Relaxed structures: amorphous C93H7 at 2.308 g/cm³

A learned potential made each cell by melting and quenching, and DFT then relaxed it at 0 K.

A cell of the glass, at a fixed density (C99H8), relaxed in r2SCAN+rVV10:
107
Lattice="9.5145 0 0 0 9.5145 0 0 0 9.5145" pbc="T T T"
C 9.148 6.113 0.009
C 8.229 3.842 0.177
C 1.702 9.336 0.223
C 2.188 2.104 0.429
C 2.956 4.441 0.368
C 3.7 5.595 0.625
C 1.133 8.059 0.601
H 6.786 0.97 0.849
C 1.528 0.988 0.977
C 8.701 1.598 1.089
C 5.451 2.847 1.122
C 2.308 3.347 1.118
C 4.643 7.66 1.106
C 4.837 0.61 1.303
C 7.509 4.167 1.438
C 9.04 5.973 1.389
C 7.616 0.928 1.496
C 4.219 6.436 1.662
C 0.385 1.113 1.86
C 4.852 1.836 1.948
C 6.357 3.561 1.92
C 5.084 8.78 1.909
C 1.107 7.763 2.011
H 0.1 0.092 2.077
C 8.186 5.116 2.167
H 6.879 7.566 2.22
C 0.187 6.784 2.308
C 1.96 3.542 2.547
C 6.462 8.542 2.482
C 7.475 0.078 2.604
H 2.166 5.701 2.648
C 2.628 4.765 2.934
C 4.529 6.051 2.945
H 2.474 9.166 3.021
C 0.428 1.735 3.203
C 1.754 8.365 3.15
C 4.953 2.206 3.337
C 3.919 4.766 3.266
C 6.05 3.333 3.398
C 5.242 8.428 3.405
C 1.222 2.868 3.537
C 8.222 5.499 3.518
C 9.272 6.457 3.604
C 8.156 0.134 3.807
C 4.611 3.622 3.846
C 5.095 6.965 3.815
C 9.176 1.055 4.128
C 4.836 1.284 4.443
H 7.291 7.801 4.373
C 1.372 7.991 4.432
C 4.931 9.397 4.493
C 6.795 3.777 4.592
C 7.452 4.981 4.581
C 0.373 7.013 4.687
C 7.793 8.662 4.781
C 1.003 3.364 4.936
C 5.549 6.63 5.076
C 4.566 3.503 5.385
C 0.053 1.155 5.524
C 1.293 4.693 5.509
C 4.536 2.018 5.579
C 6.486 5.579 5.604
C 4.64 8.836 5.737
C 2.51 5.256 5.835
C 1.611 8.574 5.77
C 0.344 2.572 5.874
C 6.005 4.042 5.888
C 9.33 6.544 6
C 5.308 7.607 6.061
C 8.146 8.555 6.072
C 0.827 0.113 6.198
C 3.499 4.16 6.166
C 0.214 5.248 6.356
C 8.224 7.137 6.541
C 3.932 0.038 6.725
C 8.923 0.169 6.682
C 3.982 1.433 6.69
C 2.691 6.438 6.737
C 2.353 7.785 6.751
C 7.023 6.282 6.96
C 0.004 3.058 7.195
C 5.97 7.374 7.226
C 3.229 3.621 7.405
C 6.534 3.837 7.372
C 9.373 4.466 7.45
C 8.237 1.033 7.616
C 3.009 8.886 7.59
C 3.372 2.248 7.672
C 6.841 1.129 7.792
C 7.188 5.017 7.803
C 3.199 5.898 7.96
C 8.971 2.194 8.116
C 6.354 2.52 8.147
H 0.526 7.536 8.146
H 1.547 4.578 8.341
C 2.636 4.564 8.403
C 5.684 8.227 8.383
C 5.936 0.1 8.47
C 2.518 0.156 8.621
C 2.791 1.596 8.735
C 8.486 4.929 8.657
C 3.989 6.356 8.941
C 0.449 7.231 9.178
C 4.766 7.547 9.247
C 5.627 2.299 9.33
C 5.29 0.883 9.473
C 8.691 2.591 9.498

A cell of the glass, at a fixed density (C96H6), relaxed in r2SCAN+rVV10:
102
Lattice="9.4126 0 0 0 9.4126 0 0 0 9.4126" pbc="T T T"
C 6.874 0.156 0.03
C 4.528 0.999 0.362
C 4.928 5.595 0.424
C 9.059 4.001 0.545
C 8.59 7.821 0.55
C 3.562 6.044 0.593
C 5.931 0.924 0.711
C 1.448 6.879 0.718
C 7.977 9.056 0.825
C 2.479 2.475 0.938
C 4.808 7.023 0.885
C 3.789 1.961 1.09
C 5.922 4.845 1.201
C 0.282 7.427 1.346
C 2.38 6.062 1.515
H 5.735 3.843 1.551
C 6.33 1.511 1.906
C 9.122 4.057 1.982
C 8.365 0.265 2.083
C 2.039 2.943 2.19
C 6.384 5.829 2.181
C 5.595 6.982 2.155
C 4.175 2.28 2.43
C 7.568 1.274 2.527
C 0.871 3.562 2.568
C 0.568 7.886 2.624
C 5.469 2.068 2.856
C 2.147 6.017 2.947
C 3.048 2.678 3.14
C 8.37 4.683 3.108
C 9.316 9.085 3.13
C 7.228 5.487 3.252
C 1.631 7.325 3.372
C 5.429 7.662 3.359
H 4.785 8.533 3.424
C 0.998 0.601 3.721
C 7.45 1.744 3.881
C 0.997 3.924 3.987
C 6.186 2.254 4.068
C 2.086 5.055 4.096
C 2.265 0.08 4.232
C 9.077 4.473 4.29
C 2.28 8.074 4.363
C 0.425 1.593 4.452
C 6.91 6.032 4.535
C 5.942 7.083 4.52
C 8.62 9.082 4.514
C 2.831 2.354 4.593
C 3.193 0.906 4.891
C 8.402 1.229 4.866
C 1.304 2.687 4.867
C 2.472 5.213 5.415
C 5.821 2.396 5.487
C 8.768 8.253 5.492
C 4.382 0.36 5.64
C 3.46 3.158 5.63
C 8.618 4.681 5.587
C 2.975 7.707 5.642
C 7.517 5.55 5.751
C 5.476 7.527 5.778
C 4.309 8.403 5.827
H 6.695 2.862 5.916
C 5.666 0.98 6.008
C 4.711 3.141 6.089
C 2.976 6.323 6.151
C 1.182 3.105 6.333
C 2.515 3.99 6.377
H 2.349 8.258 6.376
C 8.141 1.355 6.458
C 9.262 3.775 6.656
C 6.757 0.564 6.839
C 8.987 8.039 6.794
C 0.116 0.892 7.041
C 8.127 2.786 7.03
C 5.943 7.12 6.959
C 1.158 1.809 7.12
C 7.176 6.228 7.075
C 4.814 3.824 7.34
C 3.323 5.993 7.443
C 8.242 7.152 7.549
C 0.424 8.995 7.496
C 3.394 4.496 7.584
H 0.65 5.367 7.899
C 7.333 3.426 7.971
C 0.117 4.413 7.967
C 5.542 8.102 8.001
C 6.467 9.165 8.045
C 2.079 1.603 8.18
C 5.936 3.861 8.159
C 1.577 8.645 8.242
C 2.532 0.262 8.553
H 3.043 4.189 8.564
C 7.308 5.688 8.612
C 8.217 4.483 8.72
C 3.305 6.844 8.702
C 8.101 6.984 8.876
C 1.929 7.386 8.928
C 4.452 7.935 9.046
C 0.659 3.555 9.093
C 6.04 5.012 9.102
C 1.794 2.616 9.171
C 3.805 9.368 9.152

A cell of the glass, at a fixed density (C100H8), relaxed in r2SCAN+rVV10:
108
Lattice="9.5463 0 0 0 9.5463 0 0 0 9.5463" pbc="T T T"
C 4.081 4.758 0.029
C 8.332 4.898 0.025
C 7.138 1.405 0.051
C 7.946 6.273 0.058
C 3.528 3.525 0.45
C 1.669 1.305 0.535
C 3.373 5.891 0.535
C 4.783 2.69 0.577
C 1.874 5.315 0.769
C 7.245 8.348 0.843
C 1.018 8.377 0.765
C 1.254 2.663 0.968
C 0.881 0.214 1.064
C 6.28 0.955 1.091
C 2.214 3.814 1.059
C 9.367 2.897 1.214
C 8.671 4.18 1.226
C 7.364 6.991 1.177
C 5.186 1.725 1.569
H 3.742 6.005 1.58
C 6.474 9.223 1.604
C 1.224 6.068 1.919
C 0.826 7.447 1.895
C 9.523 0.582 2.115
C 9.017 1.902 2.166
C 1.873 3.197 2.333
C 6.751 6.581 2.36
C 8.217 4.531 2.506
C 4.633 1.436 2.792
C 5.778 8.797 2.764
C 7.284 5.42 2.967
C 0.954 5.377 3.078
C 5.815 7.44 3.099
C 0.272 7.941 3.127
C 9.192 9.226 3.15
C 0.918 3.915 3.191
C 8.555 2.353 3.398
C 5.084 0.256 3.501
C 2.652 2.832 3.526
C 8.979 3.767 3.547
C 3.817 2.203 3.72
C 4.998 6.809 4.097
C 8.333 0.092 4.206
C 0.314 5.821 4.239
C 8.15 1.464 4.341
C 6.909 5.227 4.325
C 1.633 3.428 4.398
C 0.22 7.184 4.37
C 5.537 5.575 4.509
C 4.941 0.511 4.861
C 9.18 4.546 4.898
C 3.789 6.958 4.909
H 3.049 9.032 4.97
C 4.214 1.814 5.095
H 7.861 1.88 5.28
C 7.707 4.752 5.317
C 4.696 4.868 5.323
C 3.065 8.063 5.447
C 0.966 3.803 5.521
C 3.545 5.654 5.537
C 9.445 7.946 5.542
C 8.218 8.807 5.463
H 3.325 1.653 5.734
C 5.274 2.561 5.87
C 5.768 0.303 5.99
C 5.457 3.878 6.018
C 7.205 7.994 6.261
C 6.176 1.584 6.398
C 2.486 5.435 6.445
C 6.805 4.455 6.546
C 8.805 0.008 6.622
C 1.593 4.326 6.746
C 2.437 7.873 6.659
C 6.072 8.602 6.661
C 0.325 8.684 6.681
C 7.353 2.044 7.021
C 2.104 6.587 7.11
H 1.054 1.661 7.229
C 7.592 6.924 7.22
C 7.466 3.399 7.304
C 6.697 5.764 7.308
C 8.441 1.106 7.535
C 1.546 8.74 7.502
H 1.875 0.215 7.627
C 0.135 1.96 7.705
C 5.293 8.347 7.863
H 5.031 0.899 8.035
H 3.934 2.559 8.048
C 1.033 4.245 8.021
C 0.032 3.189 8.222
C 5.755 5.868 8.322
C 1.444 6.577 8.35
C 4.686 9.488 8.375
C 7.987 7.3 8.514
C 8.199 3.684 8.583
C 5.041 7.11 8.577
C 7.866 0.479 8.815
C 1.209 5.362 8.948
C 1.584 7.956 8.955
C 3.68 2.354 9.086
C 5.326 4.716 9.05
C 7.818 8.649 9.138
C 3.536 9.489 9.146
C 7.103 2.837 9.309
C 3.014 8.21 9.344
C 2.874 1.173 9.419
C 3.861 7.11 9.366
C 5.884 3.45 9.461

A cell of the glass, at a fixed density (C96H6), relaxed in r2SCAN+rVV10:
102
Lattice="9.4126 0 0 0 9.4126 0 0 0 9.4126" pbc="T T T"
C 4.227 2.274 0.06
C 1.902 3.151 0.238
C 1.773 6.948 0.228
C 4.471 8.872 0.222
C 8.307 0.54 0.4
C 6.658 2.503 0.414
C 2.028 5.561 0.488
C 6.864 5.792 0.526
C 7.363 7.086 0.458
C 1.313 9.25 0.469
C 2.811 2.174 0.573
H 9.145 3.204 0.748
C 0.134 0.699 0.842
C 7.112 1.243 0.836
C 5.198 2.772 0.889
C 4.378 7.856 0.94
C 1.122 7.845 1.065
C 0.704 3.07 1.225
C 2.185 1.007 1.567
C 6.39 0.555 1.837
C 0.737 1.642 1.842
C 1.871 5.151 1.819
C 4.593 6.794 1.765
C 6.054 6.2 1.886
C 7.1 7.418 1.91
C 0.951 4.15 2.199
C 0.283 7.712 2.323
C 4.865 2.515 2.357
C 6.534 8.691 2.511
C 5.523 1.326 2.599
C 8.361 7.151 2.722
C 3.752 6.247 2.817
H 6.215 4.322 2.933
C 2.273 5.944 2.917
C 2.784 0.365 2.973
C 0.152 1.481 3.231
C 5.964 5.357 3.179
C 0.806 8.493 3.311
C 3.885 2.579 3.439
C 0.383 4.546 3.41
C 4.51 5.448 3.628
C 2.179 8.758 3.67
C 5.191 0.677 3.82
C 5.931 8.787 3.791
C 0.045 0.176 3.89
C 3.681 1.153 3.918
C 1.316 5.61 3.905
C 8.843 2.405 4.027
C 8.161 6.609 3.988
C 8.67 3.841 4.076
C 6.922 5.789 4.363
C 3.386 3.426 4.491
H 5.606 1.305 4.594
C 3.771 4.724 4.65
C 7.512 4.36 4.824
C 8.191 1.584 5.006
C 0.98 6.37 5.027
C 8.733 0.251 5.064
C 6.017 8.147 5.108
C 9.083 6.742 5.159
C 2.378 8.361 5.243
C 2.991 1.274 5.266
C 6.122 6.718 5.384
C 2.666 2.617 5.539
H 3.436 5.27 5.527
C 7.047 2.013 5.577
C 6.73 3.418 5.581
C 1.946 7.141 5.838
C 2.547 0.17 5.996
C 5.796 9.136 6.22
C 6.078 1.186 6.297
C 8.65 8.895 6.299
C 8.687 7.476 6.412
C 1.617 2.872 6.506
C 5.707 3.569 6.6
C 5.557 6.218 6.614
C 0.994 4.132 6.877
C 1.041 1.695 7.143
C 5.365 2.12 7.115
C 5.283 4.82 7.052
C 1.796 0.427 7.243
C 2.031 6.618 7.237
C 5.209 8.6 7.382
C 8.532 0.286 7.505
C 9.096 4.174 7.472
C 5.06 7.196 7.504
C 9.1 1.7 7.595
C 1.873 5.16 7.554
C 8.393 6.789 7.663
H 4.634 4.807 7.925
C 8.467 2.96 7.963
C 8.344 5.345 7.98
C 4.698 1.538 8.243
C 2.009 7.536 8.338
C 4.76 0.116 8.424
H 4.573 6.824 8.393
C 1.749 8.959 8.38
C 7.979 7.659 8.743
C 8.188 9.053 8.656
C 7.407 3.354 8.921
C 2.059 4.598 8.9
C 7.406 4.83 8.982
